Relaxed crystal structures

Ca4TeS3 (I4/mmm), relaxed in r2SCAN:
{"group": "I4/mmm", "cell": {"a": 5.909, "c": 11.71}, "sites": [["Ca", "4c", 0, 0.5, 0], ["Ca", "4e", 0, 0, 0.2638], ["Te", "2a", 0, 0, 0], ["S", "2b", 0, 0, 0.5], ["S", "4d", 0, 0.5, 0.25]]}
